Relaxed surfaces of Pt2Si3 (P63/mmc)

Miller indices refer to the conventional cell with roughly a = 3.9 Å, c = 12.0 Å. A slab's termination, or an adsorbate's site, needn't be the most stable one. Unless it was free, the lattice is the bulk crystal's, which may come from another functional.

A (10-10) slab (16 Pt and 24 Si atoms), relaxed in PBEsol:
40
Lattice="3.9037 0 0 0 11.9733 0 0 0 27.7429" pbc="T T F"
Si 0 2.993 7.587
Si 1.952 6.721 8.282
Si 1.952 11.239 8.282
Pt 1.952 1.65 8.401
Pt 1.952 4.337 8.401
Si 0 0.748 9.425
Si 0 5.238 9.425
Pt 0 7.643 9.397
Pt 0 10.317 9.397
Si 1.952 8.98 10.366
Si 1.952 2.993 10.561
Si 0 6.755 11.599
Si 0 11.205 11.599
Pt 0 1.651 11.695
Pt 0 4.336 11.695
Pt 1.952 7.635 12.681
Pt 1.952 10.325 12.681
Si 1.952 0.781 12.791
Si 1.952 5.205 12.791
Si 0 8.98 13.814
Si 0 2.993 13.929
Si 1.952 6.768 14.952
Si 1.952 11.192 14.952
Pt 1.952 1.648 15.062
Pt 1.952 4.338 15.062
Pt 0 7.638 16.048
Pt 0 10.322 16.048
Si 0 0.768 16.143
Si 0 5.218 16.143
Si 1.952 8.98 17.182
Si 1.952 2.993 17.377
Pt 0 1.656 18.345
Pt 0 4.33 18.345
Si 0 6.735 18.318
Si 0 11.225 18.318
Pt 1.952 7.637 19.341
Pt 1.952 10.323 19.341
Si 1.952 0.735 19.461
Si 1.952 5.252 19.461
Si 0 8.98 20.156

A (10-10) slab (16 Pt and 24 Si atoms), relaxed in PBEsol with the first 14 atoms held:
40
Lattice="3.9037 0 0 0 11.9733 0 0 0 26.616" pbc="T T F"
Pt 0 1.643 11.618
Pt 0 4.344 11.618
Si 0 6.773 11.618
Si 0 11.187 11.618
Si 1.952 0.786 12.745
Si 1.952 5.201 12.745
Pt 1.952 7.63 12.745
Pt 1.952 10.33 12.745
Si 0 2.993 13.871
Si 0 8.98 13.871
Pt 1.952 1.643 14.998
Pt 1.952 4.344 14.998
Si 1.952 6.773 14.998
Si 1.952 11.187 14.998
Si 0 8.98 7.199
Si 0 2.993 7.561
Si 1.952 6.797 8.093
Si 1.952 11.163 8.093
Pt 1.952 1.623 8.309
Pt 1.952 4.364 8.309
Si 0 0.726 9.373
Si 0 5.26 9.373
Pt 0 7.638 9.375
Pt 0 10.322 9.375
Si 1.952 8.98 10.448
Si 1.952 2.993 10.48
Si 0 0.776 16.105
Si 0 5.211 16.105
Pt 0 7.636 16.105
Pt 0 10.324 16.105
Si 1.952 8.98 17.231
Si 1.952 2.993 17.321
Pt 0 1.655 18.306
Pt 0 4.332 18.306
Si 0 6.757 18.368
Si 0 11.203 18.368
Pt 1.952 7.623 19.267
Pt 1.952 10.337 19.267
Si 1.952 0.761 19.383
Si 1.952 5.225 19.383

A (10-12) slab (16 Pt and 24 Si atoms), relaxed in PBEsol:
40
Lattice="3.9037 0 0 0 13.7506 0 0 0 25.6484" pbc="T T F"
Pt 1.952 2.908 7.376
Si 0 10.822 7.612
Si 1.952 5.21 7.962
Pt 1.952 9.427 8.176
Si 1.952 0.807 8.544
Si 0 8.006 8.527
Si 0 3.241 8.559
Pt 0 12.97 8.715
Si 1.952 11.651 9.14
Pt 0 5.649 9.308
Pt 0 1.451 10.283
Si 1.952 9.102 10.527
Si 0 3.786 11.057
Si 1.952 6.113 11.081
Pt 0 7.765 11.116
Si 0 13.008 11.428
Pt 1.952 11.342 11.498
Si 1.952 1.694 11.616
Si 0 10.022 12.145
Pt 1.952 4.07 12.42
Pt 1.952 13.457 13.229
Si 0 7.505 13.504
Si 1.952 2.082 14.032
Si 0 4.519 14.22
Pt 1.952 6.185 14.151
Pt 0 9.761 14.532
Si 1.952 11.413 14.567
Si 0 13.74 14.591
Si 1.952 8.425 15.122
Pt 0 2.325 15.366
Pt 0 11.877 16.34
Si 1.952 5.876 16.508
Pt 0 4.557 16.933
Si 0 0.535 17.089
Si 1.952 2.97 17.105
Si 0 9.521 17.122
Pt 1.952 8.1 17.473
Si 1.952 12.317 17.686
Si 0 6.705 18.036
Pt 1.952 0.868 18.273

A (0001) slab (4 Pt and 6 Si atoms), relaxed in PBEsol:
10
Lattice="3.9037 0 0 -1.9519 3.3807 0 0 0 24.6211" pbc="T T F"
Si 1.952 1.127 7.319
Pt 0 2.254 7.964
Si 0 0 9.345
Pt 0 2.254 10.67
Si 1.952 1.127 11.527
Si 0 2.254 13.094
Pt 1.952 1.127 13.952
Si 0 0 15.276
Pt 1.952 1.127 16.658
Si 0 2.254 17.302

A (10-11) slab (16 Pt and 24 Si atoms), relaxed in PBEsol with the first 14 atoms held:
40
Lattice="3.9037 0 0 1.9519 12.4415 0 0 0 27.4094" pbc="T T F"
Pt 3.904 2.955 11.815
Si 3.904 11.667 11.933
Si 1.952 7.723 11.99
Si 3.904 5.293 12.475
Si 1.952 3.474 13.132
Si 3.904 1.043 13.617
Si 3.904 9.541 13.675
Pt 1.952 5.812 13.792
Pt 3.904 11.879 14.335
Pt 1.952 8.41 14.526
Pt 1.952 2.037 15.068
Si 3.904 6.805 15.244
Si 1.952 10.748 15.186
Si 1.952 4.374 15.729
Si 3.903 11.291 7.238
Si 3.903 2.686 7.561
Pt 1.952 1.178 7.948
Pt 1.952 10.052 8.117
Pt 1.951 3.817 8.617
Si 1.951 12.423 8.647
Si 3.903 8.761 8.827
Si 1.949 6.154 9.096
Si 3.902 4.407 9.898
Si 1.951 1.967 10.383
Pt 3.9 6.756 10.429
Si 1.953 10.41 10.451
Pt 3.903 0.333 11.067
Pt 3.905 9.311 11.321
Si 3.904 2.594 16.363
Pt 3.904 4.952 16.919
Si 1.953 8.687 16.949
Si 1.953 0.126 16.961
Pt 1.952 11.042 17.553
Pt 3.905 7.527 17.733
Pt 3.905 1.208 18.287
Si 1.953 6.065 18.431
Si 3.904 9.837 18.375
Si 3.904 3.568 18.901
Si 1.953 1.792 19.545
Pt 1.952 4.173 19.948

A (20-21) slab (28 Pt and 42 Si atoms), relaxed in PBEsol with the first 29 atoms held:
70
Lattice="3.9037 0 0 1.9519 24.1841 0 0 0 27.1424" pbc="T T F"
Si 1.952 8.419 11.294
Si 3.904 16.69 11.324
Pt 3.904 0.997 11.385
Pt 3.904 19.095 11.664
Pt 3.904 3.671 11.762
Pt 3.904 21.77 12.041
Si 3.904 6.076 12.102
Si 1.952 14.347 12.131
Si 3.904 24.175 12.381
Si 3.904 10.447 12.719
Si 1.952 4.362 12.998
Si 1.952 20.275 12.968
Pt 3.904 12.853 13.058
Pt 1.952 6.767 13.337
Pt 3.904 15.527 13.436
Pt 1.952 9.441 13.715
Si 3.904 2.019 13.805
Si 3.904 17.932 13.775
Si 1.952 11.846 14.054
Si 3.904 22.303 14.393
Si 3.904 7.947 14.642
Pt 1.952 0.524 14.732
Si 1.952 16.218 14.672
Pt 1.952 18.623 15.011
Pt 1.952 3.198 15.11
Si 1.952 5.604 15.449
Pt 1.952 21.297 15.389
Si 3.904 13.875 15.479
Si 1.952 23.702 15.728
Si 3.904 2.834 7.528
Si 3.904 23.166 7.773
Pt 1.952 1.37 8.174
Pt 1.952 4.061 8.522
Si 1.952 6.464 8.795
Pt 1.952 22.045 8.796
Si 3.904 0.298 9.025
Si 3.904 14.741 9.189
Si 1.952 10.915 9.4
Si 3.904 4.846 9.66
Si 3.904 20.863 9.696
Pt 1.952 13.299 9.845
Pt 3.904 7.216 10.038
Pt 1.952 15.986 10.153
Pt 3.904 9.859 10.427
Si 1.952 18.369 10.358
Si 1.952 2.478 10.471
Si 3.904 12.239 10.709
Si 1.952 22.748 11.055
Si 1.952 10.017 16.078
Si 3.904 3.925 16.325
Pt 1.952 12.416 16.345
Si 3.904 19.797 16.289
Pt 3.904 6.334 16.545
Pt 1.952 15.058 16.738
Pt 3.904 8.985 17.038
Si 1.952 17.42 17.112
Si 1.952 1.614 17.254
Si 3.904 11.361 17.358
Si 1.952 21.952 17.731
Si 1.952 7.651 17.904
Pt 3.904 0.174 18.017
Si 3.904 15.798 17.998
Pt 3.904 18.206 18.245
Pt 3.904 2.845 18.436
Pt 3.904 20.892 18.576
Si 3.904 5.262 18.712
Si 3.904 23.268 19.004
Si 1.952 19.395 19.233
Si 1.952 3.588 19.609
Pt 1.952 6 19.676
